Relaxed structures from a DFT study of Al on Ti's site paired with one Ti vacancy in Al2Ti (Cmmm)

They can include metastable forms and reference structures, such as a clean host or a free molecule. Learned potentials proposed many of the starting structures, and made any amorphous part.

A periodic cell (Al97Ti46), relaxed in r2SCAN:
143
Lattice="-7.8275 0 11.9742 -7.8275 0 -11.9742 7.8275 -12.0748 0" pbc="T T T"
Al -3.913 -6.037 -11.948
Al 0.003 -12.067 -9.973
Al -1.959 -9.997 -9.965
Al -5.868 -2.074 -9.969
Al -1.961 -12.07 -7.979
Al 1.958 -12.06 -7.959
Ti 0.005 -10.176 -7.958
Ti -1.962 -7.932 -7.996
Al -3.915 -6.033 -7.967
Ti -5.878 -4.146 -7.985
Ti -7.831 -1.886 -7.986
Al 3.913 -12.068 -5.975
Al -1.963 -9.985 -5.983
Al 1.964 -9.96 -5.963
Al -3.92 -8.118 -5.994
Al 0.017 -8.105 -5.984
Al -1.948 -6.05 -5.98
Al -5.895 -6.036 -5.983
Al -7.844 -3.971 -6.031
Al -3.914 -3.954 -5.986
Al -9.789 -2.083 -6.038
Al -5.881 -2.086 -5.981
Al -7.832 0 -5.976
Al 1.953 -12.038 -3.993
Ti -3.919 -10.191 -3.993
Ti -0.027 -10.179 -3.993
Ti 3.952 -10.143 -3.993
Ti -5.866 -7.932 -3.993
Ti -1.972 -7.93 -3.993
Al -7.922 -6.057 -3.993
Al 0.08 -6.14 -3.993
Al -3.924 -6.036 -3.993
Ti -1.947 -4.157 -3.993
Ti -5.876 -4.142 -3.993
Al -9.774 -3.982 -3.993
Ti -11.72 -1.963 -3.993
Ti -7.862 -1.918 -3.993
Ti -3.918 -1.883 -3.993
Al -9.804 -0.027 -3.993
Al 2.032 -6.084 -2.05
Al 3.913 -12.068 -2.01
Al -5.882 -9.986 -2.004
Al -1.963 -9.985 -2.003
Al 1.964 -9.96 -2.023
Al -7.845 -8.101 -1.958
Al -3.92 -8.118 -1.992
Al 0.017 -8.105 -2.001
Al 3.917 -8.049 -1.983
Al -1.948 -6.05 -2.005
Al -9.809 -6.038 -1.964
Al -5.895 -6.036 -2.003
Al -11.743 -4.029 -1.979
Al -7.844 -3.971 -1.954
Al -3.914 -3.954 -2
Al 0.012 -3.975 -1.993
Al -5.881 -2.086 -2.005
Al -1.954 -2.083 -2.001
Al -11.752 -0.01 -2.004
Al -7.832 0 -2.01
Al -9.789 -2.083 -1.948
Al -1.961 -12.07 -0.006
Al 1.958 -12.06 -0.026
Al 5.866 -12.068 -0.005
Ti -7.827 -10.185 0.001
Ti -3.92 -10.189 -0.01
Ti 0.006 -10.176 -0.028
Ti 3.912 -10.147 -0.033
Ti -5.878 -7.923 0.005
Ti -1.962 -7.932 0.011
Ti 1.957 -7.928 0.042
Al -7.84 -6.033 -0.003
Al -3.915 -6.033 -0.019
Al 0.02 -6.046 -0.033
Ti -5.877 -4.146 -0.001
Ti -1.936 -4.15 -0.01
Ti 1.953 -4.137 0.03
Ti -11.741 -1.912 -0.008
Ti -7.831 -1.886 0
Ti -3.916 -1.882 -0.015
Ti 0.001 -1.879 0.001
Al -13.697 -0.004 -0.007
Ti -9.77 -7.942 0.096
Ti -9.783 -4.132 0.085
Al -3.917 -12.068 2.001
Al 0.003 -12.067 1.988
Al 3.91 -12.068 1.988
Al -5.867 -9.995 1.995
Al -1.959 -9.997 1.98
Al 1.96 -9.995 1.993
Al -7.819 -8.124 2.009
Al -3.92 -8.121 1.97
Al 0.008 -8.124 1.98
Al 3.907 -8.121 2.018
Al -9.779 -6.032 2.026
Al -5.871 -6.03 1.984
Al -1.951 -6.032 1.963
Al 1.956 -6.03 2.005
Al -11.746 -3.951 2.023
Al -3.919 -3.951 1.966
Al -7.819 -3.946 2.005
Al 0.008 -3.946 1.983
Al -9.787 -2.076 2.008
Al -5.868 -2.074 1.984
Al -1.96 -2.076 1.98
Ti -5.87 -7.928 3.947
Ti -1.942 -7.942 3.893
Ti -1.955 -4.132 3.904
Al -1.962 -12.068 3.994
Ti 0.001 -10.185 3.987
Ti 3.907 -10.189 3.999
Ti -3.915 -10.147 4.022
Ti 1.95 -7.923 3.983
Al -7.807 -6.046 4.021
Al -3.913 -6.037 3.963
Al -0.012 -6.033 3.991
Ti -9.763 -4.15 3.999
Ti -5.875 -4.137 3.958
Ti -11.743 -1.882 4.003
Ti -7.827 -1.879 3.988
Ti -3.913 -1.912 3.997
Al -5.869 -0.004 3.996
Al -1.955 -9.991 5.939
Al -0.018 -8.101 5.947
Al 1.945 -9.986 5.993
Al -3.911 -8.049 5.971
Al -5.796 -6.084 6.039
Al -1.982 -6.038 5.952
Al -7.815 -3.975 5.981
Al -3.916 -4.029 5.968
Al -9.781 -2.083 5.989
Al -5.868 -2.105 5.983
Al -7.824 0.001 5.991
Al -3.924 -0.01 5.993
Al -1.951 -12.066 7.981
Ti -0.042 -10.144 7.982
Al -1.995 -8.105 7.981
Ti -3.772 -6.039 7.981
Ti -5.917 -4.141 7.981
Ti -7.827 -1.899 7.981
Al -5.874 -0.009 7.981
Al -1.955 -9.991 10.024
Al -5.868 -2.105 9.979
Al -7.824 0.001 9.972

A periodic cell (Al97Ti46), relaxed in r2SCAN:
143
Lattice="-7.8275 0 11.9742 -7.8275 0 -11.9742 7.8275 -12.0748 0" pbc="T T T"
Al -1.956 -9.991 -9.979
Al -5.874 -2.085 -9.981
Al -7.828 0.001 -9.98
Al -1.953 -12.067 -7.983
Al 1.959 -12.072 -7.982
Ti 0.006 -10.177 -7.986
Ti -1.965 -7.939 -7.988
Al -3.918 -6.048 -7.982
Ti -5.869 -4.156 -7.997
Ti -7.832 -1.893 -7.97
Al -3.913 -12.07 -5.988
Al 0.007 -12.068 -5.984
Al -1.955 -9.995 -5.991
Al 1.958 -9.989 -5.987
Al -3.918 -8.126 -5.991
Al 0.004 -8.111 -5.998
Al -5.881 -6.031 -5.985
Al -1.952 -6.034 -5.997
Al -7.827 -3.965 -6.008
Al -3.915 -3.961 -5.991
Al -9.778 -2.052 -6.024
Al -5.87 -2.092 -5.983
Ti -3.915 -10.184 -3.993
Ti 0 -10.188 -3.988
Ti 3.916 -10.179 -3.995
Ti -5.869 -7.942 -3.996
Ti -1.945 -7.927 -4.011
Ti 1.949 -7.943 -3.996
Al -7.847 -6.015 -4.012
Al -3.915 -6.049 -3.998
Al 0.004 -6.042 -4.012
Ti -1.968 -4.156 -3.982
Ti -5.849 -4.145 -3.987
Al -9.77 -3.921 -3.989
Ti -11.721 -1.911 -4
Ti -7.839 -1.901 -3.989
Ti -3.909 -1.892 -3.994
Al -9.783 -0.005 -3.993
Al -5.865 -0.001 -3.989
Al -3.92 -12.073 -1.999
Al -5.876 -9.992 -1.999
Al -1.958 -9.992 -1.993
Al 1.96 -9.993 -1.995
Al -7.84 -8.113 -2.005
Al -3.912 -8.125 -2.001
Al -0.007 -8.127 -1.994
Al 3.92 -8.114 -1.999
Al -1.954 -6.054 -1.998
Al -9.785 -6.006 -2.009
Al -5.88 -6.043 -2.011
Al 1.952 -6.044 -1.993
Al -11.742 -3.968 -1.976
Al -7.831 -3.967 -1.981
Al -3.905 -3.96 -1.997
Al -0.01 -3.963 -1.988
Al -9.784 -2.06 -1.955
Al -5.866 -2.091 -2.003
Al -1.956 -2.084 -1.996
Al -7.822 0 -1.994
Al -3.914 -0.001 -1.995
Al 1.958 -12.073 -0.001
Ti -7.829 -10.187 -0.002
Ti -3.917 -10.181 0.002
Ti 0 -10.187 0.003
Ti 3.916 -10.184 0.003
Ti -9.773 -7.924 0.017
Ti -5.879 -7.925 -0.011
Ti -1.971 -7.93 0.015
Ti 1.959 -7.93 -0.012
Al -0.012 -6.053 0.017
Al -7.821 -6.034 0.015
Al -3.913 -6.047 -0.012
Al 3.91 -6.045 0.002
Ti -9.797 -4.16 0.033
Ti -5.852 -4.162 -0.038
Ti -1.948 -4.157 -0.005
Ti 1.939 -4.155 0.005
Ti -11.741 -1.9 -0.014
Ti -7.826 -1.912 -0.002
Ti -3.912 -1.892 0.007
Ti 0 -1.885 -0.003
Al -13.698 0 -0.007
Al -9.785 0 0.005
Al -1.956 0.001 0.003
Al -5.872 -9.985 1.991
Al -1.961 -9.995 1.995
Al 1.953 -9.994 1.996
Al -7.82 -8.11 2.001
Al -3.924 -8.101 2.016
Al -0.007 -8.123 1.998
Al 3.905 -8.125 1.998
Al 1.949 -6.051 1.996
Al -9.779 -6.041 2.006
Al -5.828 -6.006 2.016
Al -2.028 -6.043 2.029
Al -11.752 -3.96 1.993
Al -7.81 -3.974 1.98
Al -3.899 -3.953 1.951
Al -0.003 -3.961 1.992
Al -9.78 -2.1 2.002
Al -5.86 -2.073 1.954
Al -1.95 -2.084 1.99
Al -11.739 -0.006 1.994
Al -7.829 -0.013 1.999
Al -3.908 0 2
Ti -1.946 -4.132 3.946
Ti -3.918 -10.162 3.987
Ti -0.006 -10.198 3.987
Ti 3.909 -10.186 3.99
Ti -5.878 -7.93 4.003
Ti -1.952 -7.946 3.99
Ti 1.932 -7.923 4.006
Al -7.791 -6.005 3.992
Al -0.031 -6.035 3.991
Ti -9.803 -4.154 3.981
Al -5.738 -4.03 3.981
Ti -11.748 -1.894 3.988
Ti -7.777 -1.948 3.99
Ti -3.921 -1.935 4.005
Al -9.785 -0.015 3.986
Al -5.866 -0.022 3.994
Al -1.963 -9.988 5.984
Al 1.949 -9.997 5.986
Al -3.92 -8.09 5.968
Al -0.015 -8.112 5.988
Al -5.826 -5.996 5.97
Al -2.02 -5.987 5.959
Al -7.823 -3.976 6
Al -3.889 -3.967 6.01
Al -9.781 -2.1 5.974
Al -5.862 -2.081 6.032
Al -11.739 -0.003 5.982
Al -7.828 -0.01 5.978
Al 1.952 -12.073 7.979
Ti -0.007 -10.183 7.979
Ti -1.974 -7.917 7.966
Al -3.914 -6.016 7.988
Ti -5.895 -4.154 8.028
Ti -7.828 -1.904 7.968
Al -9.785 -0.003 7.975
Al -1.958 -9.982 9.978
Al -5.874 -2.092 9.976
Al -7.827 -0.002 9.974

A periodic cell (Al97Ti46), relaxed in r2SCAN:
143
Lattice="-7.8275 0 11.9742 -7.8275 0 -11.9742 7.8275 -12.0748 0" pbc="T T T"
Al -0.003 -12.073 -9.976
Al -1.959 -9.988 -9.979
Al -5.872 -2.069 -9.991
Al -1.961 -12.071 -7.979
Al 1.958 -12.059 -7.98
Ti -0.005 -10.177 -7.983
Ti -1.98 -7.927 -7.966
Ti -5.858 -4.101 -8.039
Ti -7.821 -1.898 -7.963
Al -3.96 -6.039 -7.918
Al -0.002 -12.067 -5.982
Al -1.975 -9.986 -5.988
Al 1.961 -9.992 -5.989
Al -3.953 -8.093 -5.98
Al -0.001 -8.124 -5.99
Al -1.954 -6.035 -5.987
Al -7.809 -3.977 -6.037
Al -3.925 -3.968 -6.018
Al -9.778 -2.071 -6.026
Al -5.866 -2.066 -6.029
Al -5.863 -3.977 -4.078
Ti -3.929 -10.187 -3.984
Ti -0.003 -10.187 -3.994
Ti 3.923 -10.18 -3.995
Ti -5.862 -7.969 -3.986
Ti -1.958 -7.941 -3.996
Ti 1.948 -7.941 -3.992
Al -7.804 -5.97 -4.031
Al -3.937 -6.018 -4.026
Al -0.003 -6.049 -3.991
Ti -1.932 -4.148 -4.001
Al -9.783 -3.915 -3.992
Ti -11.723 -1.915 -3.991
Ti -7.826 -1.929 -3.987
Ti -3.934 -1.908 -3.991
Al -9.791 -0.008 -3.992
Al -5.866 -0.006 -3.993
Al -0.001 -12.07 -2.003
Al 3.919 -12.073 -2.002
Al -5.875 -9.995 -1.985
Al -1.959 -9.997 -1.994
Al 1.962 -9.994 -1.995
Al -7.83 -8.108 -2.008
Al -3.915 -8.12 -2.002
Al -0.001 -8.124 -1.994
Al 3.92 -8.113 -2.003
Al -9.767 -5.981 -2.025
Al -5.875 -5.978 -2.044
Al -1.975 -6.033 -2.006
Al 1.96 -6.034 -1.997
Al -11.743 -3.967 -1.978
Al -7.832 -3.974 -1.952
Al -3.909 -3.969 -1.985
Al -0.004 -3.964 -1.983
Al -9.789 -2.064 -1.957
Al -5.868 -2.089 -1.975
Al -1.957 -2.094 -2.001
Al -11.746 -0.002 -1.996
Al -1.956 -12.073 -0.005
Ti -7.832 -10.187 0.006
Ti -3.914 -10.184 0.003
Ti 0 -10.185 0
Ti 3.919 -10.189 0.002
Ti -9.775 -7.921 -0.016
Ti -5.883 -7.92 -0.03
Ti -1.965 -7.925 -0.009
Ti 1.969 -7.924 -0.001
Al -7.832 -6.035 0
Al -3.911 -6.044 -0.003
Al 0.002 -6.05 0
Al 3.912 -6.042 -0.001
Ti -5.858 -4.165 0.043
Ti -1.944 -4.157 0.023
Ti 1.946 -4.157 0.03
Ti -11.739 -1.896 -0.012
Ti -7.825 -1.914 -0.037
Ti -3.917 -1.903 -0.023
Ti -0.004 -1.887 0.002
Al -13.701 -0.001 0.001
Al -5.869 -0.004 -0.01
Al -1.958 -0.005 -0.001
Ti -9.801 -4.159 0.059
Al -3.912 -12.072 1.992
Al -5.871 -9.983 1.995
Al -1.955 -9.988 1.994
Al 1.958 -10.004 1.983
Al -7.831 -8.122 1.998
Al -3.91 -8.122 1.996
Al 0.003 -8.128 2
Al 3.912 -8.128 2
Al -9.803 -6.057 2.012
Al -5.87 -6.061 1.998
Al -1.937 -6.058 2.003
Al 1.958 -6.054 2.025
Al -11.743 -3.957 2.001
Al -7.829 -3.963 1.998
Al -3.911 -3.964 1.995
Al 0.003 -3.957 1.997
Al -9.782 -2.084 1.993
Al -5.87 -2.091 1.991
Al -1.959 -2.085 1.994
Al -7.825 -0.012 1.985
Al -3.915 -0.013 1.991
Ti -1.958 -4.159 3.941
Ti -3.905 -10.18 3.99
Ti 0.01 -10.193 3.978
Ti 3.902 -10.19 3.984
Ti 1.949 -7.97 4.006
Ti -5.859 -7.928 4.004
Ti -1.934 -7.921 4.015
Al -7.83 -6.052 3.992
Al -3.909 -6.043 3.994
Ti -9.782 -4.155 3.977
Ti -5.881 -4.156 3.97
Ti -11.747 -1.885 3.993
Ti -7.83 -1.895 3.989
Ti -3.911 -1.905 4.005
Al -9.78 -0.001 3.988
Al -5.871 -0.013 3.991
Al 0.048 -6.036 4.057
Al -3.908 -12.068 5.988
Al -1.938 -9.976 5.985
Al 1.953 -9.981 5.986
Al -3.908 -8.112 5.993
Al 0.038 -8.084 5.993
Al -5.868 -6.033 5.991
Al -1.954 -5.981 6.006
Al -7.828 -3.963 5.972
Al -3.916 -3.968 5.972
Al -9.792 -2.097 5.987
Al -5.873 -2.098 5.989
Al -7.822 -0.005 5.985
Al -3.923 -0.003 5.99
Ti 0.008 -10.18 7.99
Ti -1.953 -7.927 7.978
Al -3.909 -6.008 7.982
Ti -5.909 -4.147 7.985
Ti -7.83 -1.899 7.981
Al -9.78 -0.003 7.98
Al -5.875 -0.011 7.982
Al -1.955 -9.986 9.98
Al -5.874 -2.096 9.978
Al -7.829 -0.005 9.981

A periodic cell (Al97Ti46), relaxed in r2SCAN:
143
Lattice="-7.8275 0 11.9742 -7.8275 0 -11.9742 7.8275 -12.0748 0" pbc="T T T"
Al -1.956 -9.993 -9.98
Al -5.871 -2.091 -9.986
Al -7.83 -0.009 -9.98
Ti 0.014 -10.187 -7.994
Ti -1.955 -7.94 -7.984
Al -3.913 -6.049 -7.984
Ti -5.859 -4.157 -7.999
Ti -7.826 -1.908 -7.969
Al -9.779 0.001 -7.981
Al -5.87 -0.011 -7.983
Al -3.912 -12.067 -5.989
Al -1.939 -9.987 -5.993
Al 1.96 -9.981 -5.993
Al -3.912 -8.125 -5.991
Al 0.038 -8.095 -5.998
Al -5.871 -6.035 -5.982
Al -1.962 -6.036 -5.993
Al -7.819 -3.969 -5.999
Al -3.914 -3.963 -5.99
Al -9.79 -2.074 -6.031
Al -5.867 -2.098 -5.982
Al -7.818 -0.003 -5.986
Al -3.919 -0.005 -5.99
Al 0.04 -6.041 -4.057
Ti -3.907 -10.181 -3.995
Ti 0.012 -10.191 -3.987
Ti 3.907 -10.184 -3.987
Ti 1.946 -7.986 -3.996
Ti -5.857 -7.945 -3.99
Ti -1.938 -7.929 -4.013
Al -3.908 -6.05 -3.993
Al -7.829 -6.021 -3.994
Ti -1.961 -4.155 -3.988
Ti -5.842 -4.149 -3.982
Al -9.782 -3.92 -3.98
Ti -11.732 -1.905 -3.999
Ti -7.843 -1.91 -3.992
Ti -3.907 -1.897 -3.993
Al -9.78 -0.009 -3.995
Al -5.866 -0.013 -3.99
Al -3.916 -12.069 -2
Al -5.875 -9.99 -1.996
Al -1.954 -9.993 -1.995
Al 1.961 -10.006 -1.988
Al -7.839 -8.112 -2.006
Al -3.906 -8.125 -1.997
Al -0.002 -8.129 -2.002
Al 3.919 -8.114 -2.011
Al -1.939 -6.051 -2.008
Al -9.803 -5.998 -2.03
Al -5.872 -6.044 -2.004
Al 1.958 -6.037 -2.036
Al -11.745 -3.959 -1.985
Al -7.831 -3.967 -1.981
Al -3.902 -3.964 -1.992
Al -0.009 -3.956 -1.996
Al -9.781 -2.058 -1.953
Al -5.866 -2.098 -1.996
Al -1.96 -2.084 -1.992
Al -7.82 -0.007 -1.993
Al -3.916 -0.01 -1.99
Al -1.955 -12.073 0.002
Ti -7.833 -10.187 -0.001
Ti -3.914 -10.185 -0.003
Ti 0.001 -10.186 -0.001
Ti 3.918 -10.188 0.002
Ti -9.777 -7.921 0.006
Ti -5.883 -7.924 -0.005
Ti -1.964 -7.926 0.011
Ti 1.969 -7.923 -0.033
Al 0.002 -6.051 -0.007
Al -7.83 -6.036 -0.003
Al -3.911 -6.046 -0.002
Ti -9.799 -4.161 0.027
Ti -5.856 -4.167 -0.021
Ti -1.943 -4.158 -0.007
Ti 1.945 -4.158 -0.011
Ti -11.739 -1.897 -0.015
Ti -7.822 -1.913 0.01
Ti -3.916 -1.904 0.023
Ti -0.004 -1.887 -0.002
Al -13.7 -0.001 -0.008
Al -5.868 -0.003 0.003
Al -1.959 -0.005 0.007
Al -5.872 -9.992 1.981
Al -1.958 -9.993 1.993
Al 1.957 -9.99 1.993
Al -7.823 -8.119 2
Al -3.919 -8.119 1.999
Al 0.004 -8.124 1.992
Al 3.911 -8.123 1.994
Al 1.957 -6.053 1.988
Al -9.767 -6.041 2.008
Al -5.869 -5.999 2.036
Al -1.972 -6.043 2
Al -11.748 -3.963 1.989
Al -7.824 -3.968 1.984
Al -3.912 -3.973 1.982
Al 0.008 -3.964 1.985
Al -9.786 -2.094 1.998
Al -5.869 -2.082 1.973
Al -1.955 -2.096 2.001
Al -11.74 -0.009 1.988
Al -7.833 0.001 1.997
Al -3.908 -0.002 2.004
Ti -3.925 -10.189 3.975
Ti -0.005 -10.185 3.99
Ti 3.915 -10.184 3.991
Ti -5.861 -7.955 3.998
Ti -1.958 -7.938 3.995
Ti 1.946 -7.927 4.005
Al -7.803 -6.023 4.027
Al -3.935 -6.021 4.025
Al 0 -6.042 3.991
Ti -1.936 -4.154 3.954
Ti -9.8 -4.148 3.988
Ti -11.744 -1.896 3.988
Ti -7.814 -1.9 3.986
Ti -3.931 -1.92 4.005
Al -9.79 -0.003 3.986
Al -5.872 -0.009 3.995
Al -5.889 -3.98 4.062
Al -0.007 -12.068 5.982
Al -1.976 -9.976 5.982
Al 1.953 -9.993 5.986
Al -3.95 -8.084 5.977
Al -0.005 -8.113 5.993
Al -1.956 -5.987 6
Al -7.825 -3.966 6.009
Al -3.933 -3.984 6.005
Al -9.78 -2.096 5.979
Al -5.877 -2.067 6.031
Al -3.964 -6.003 7.909
Al -1.962 -12.073 7.98
Al 1.952 -12.059 7.981
Ti -0.011 -10.174 7.979
Ti -1.98 -7.913 7.96
Ti -5.9 -4.096 8.019
Ti -7.826 -1.887 7.977
Al -0.004 -12.07 9.978
Al -1.96 -9.981 9.978
Al -5.875 -2.075 9.986
Al -3.915 -6.041 11.966

A periodic cell (Al97Ti46), relaxed in r2SCAN:
143
Lattice="-7.8275 0 11.9742 -7.8275 0 -11.9742 7.8275 -12.0748 0" pbc="T T T"
Al -1.954 -9.996 -9.979
Al -5.866 -2.072 -10.002
Al -7.827 -0.002 -9.98
Ti -5.804 -4.091 -8.089
Ti -0.002 -10.189 -7.979
Ti -1.971 -7.925 -7.986
Al -3.943 -6.043 -7.987
Ti -7.825 -1.94 -7.962
Al -9.779 -0.004 -7.976
Al -5.875 -0.004 -7.985
Al -5.919 -6.032 -6.08
Al -7.807 -4.022 -6.092
Al -1.965 -9.988 -5.98
Al 1.955 -9.999 -5.988
Al -3.928 -8.1 -6.029
Al -0.004 -8.122 -5.993
Al -1.979 -6.039 -5.985
Al -3.924 -3.973 -6.03
Al -9.778 -2.078 -6.027
Al -5.862 -2.075 -6.036
Al -11.738 -0.002 -5.971
Al -7.829 -0.003 -5.983
Al -3.911 -0.002 -5.981
Ti 0.001 -10.188 -3.991
Ti 3.909 -10.182 -3.989
Ti -3.951 -10.15 -3.989
Al -5.889 -8.076 -4.012
Ti -1.959 -7.931 -3.996
Ti 1.945 -7.936 -3.996
Ti -7.722 -5.972 -4.041
Al -3.999 -6.03 -4.015
Al -0.012 -6.042 -3.992
Ti -1.95 -4.144 -3.995
Al -9.722 -3.994 -4.015
Al -5.868 -3.967 -4.013
Ti -7.818 -1.969 -4
Ti -11.7 -1.932 -3.989
Ti -3.946 -1.926 -3.989
Al -9.78 -0.013 -3.992
Al -5.875 -0.02 -3.993
Al -5.878 -9.986 -1.957
Al -1.966 -9.986 -2.004
Al 1.956 -9.995 -1.996
Al -3.932 -8.095 -1.96
Al -0.004 -8.118 -1.992
Al 3.92 -8.103 -1.993
Al -7.83 -8.031 -1.992
Al -9.721 -6.002 -2.026
Al -5.904 -6.031 -1.976
Al -1.981 -6.04 -1.999
Al 1.96 -6.031 -2
Al -11.723 -3.98 -1.973
Al -3.93 -3.979 -1.959
Al -0.004 -3.962 -1.988
Al -9.772 -2.089 -1.961
Al -5.867 -2.087 -1.952
Al -1.965 -2.091 -2
Al -11.738 -0.002 -2.012
Al -7.829 -0.006 -2.007
Al -3.911 -0.002 -2.003
Al -7.803 -4.031 -1.942
Al 5.876 -12.07 -0.013
Ti -7.824 -10.158 -0.017
Ti -3.92 -10.186 -0.011
Ti -0.002 -10.186 -0.006
Ti 3.917 -10.194 -0.007
Ti -9.79 -7.931 0.025
Ti -1.957 -7.923 0.014
Ti 1.968 -7.922 0.005
Al -11.737 -6.037 0
Al -7.823 -6.04 0.037
Al -3.916 -6.045 0.016
Al -0.001 -6.043 -0.012
Ti -1.957 -4.159 0.019
Ti 1.95 -4.15 0.024
Ti -11.733 -1.891 -0.02
Ti -7.824 -1.924 -0.029
Ti -3.914 -1.887 -0.004
Ti -0.002 -1.889 -0.008
Al -13.702 -0.002 -0.013
Al -9.779 -0.001 -0.016
Al -5.875 -0.002 -0.007
Ti -5.872 -7.937 0.075
Ti -9.787 -4.157 0.067
Ti -5.85 -4.139 0.098
Al -5.874 -9.995 2.001
Al -1.958 -9.999 1.983
Al 1.959 -10 1.976
Al -7.833 -8.125 2.02
Al -3.908 -8.128 2
Al -0.004 -8.117 2.002
Al 3.923 -8.129 1.981
Al -9.782 -6.049 2.01
Al -5.869 -6.046 2.024
Al -1.895 -6.048 2.034
Al 1.899 -6.042 2.02
Al -11.731 -3.953 1.979
Al -7.83 -3.954 2.021
Al -3.909 -3.953 1.999
Al -0.002 -3.963 2.002
Al -9.777 -2.078 1.994
Al -5.874 -2.076 2.005
Al -1.956 -2.076 1.983
Al -11.738 0 1.983
Al -7.827 -0.001 1.993
Al -3.912 -0.002 1.991
Ti 1.998 -7.981 3.904
Ti -2.002 -4.114 3.915
Al -1.95 -12.065 3.997
Ti -3.913 -10.198 3.988
Ti 3.91 -10.193 3.991
Ti 0.006 -10.138 4.005
Ti -2.002 -7.973 3.962
Ti -5.846 -7.924 3.998
Al -7.829 -6.043 4.006
Al -3.886 -6.036 4.004
Ti -9.798 -4.157 3.982
Ti -5.865 -4.149 3.976
Ti -11.738 -1.881 3.984
Ti -7.83 -1.884 3.998
Ti -3.91 -1.885 4
Al -5.876 0 3.996
Al 1.957 -9.999 5.946
Al 0.002 -8.047 5.939
Al -0.005 -12.071 5.993
Al -1.958 -9.973 5.991
Al -3.912 -8.107 5.981
Al -5.869 -6.03 5.99
Al -1.874 -5.998 5.952
Al -7.832 -3.958 5.978
Al -3.902 -3.974 5.959
Al -9.791 -2.088 5.991
Al -5.866 -2.091 5.996
Al -1.958 -12.07 7.982
Al 1.952 -12.065 7.982
Ti 0.018 -10.119 7.975
Ti -1.999 -7.938 7.967
Al -3.894 -6.013 7.967
Ti -5.893 -4.15 7.98
Ti -7.832 -1.891 7.984
Al -0.005 -12.068 9.968
Al -1.953 -9.966 9.973
Al -5.865 -2.094 9.969
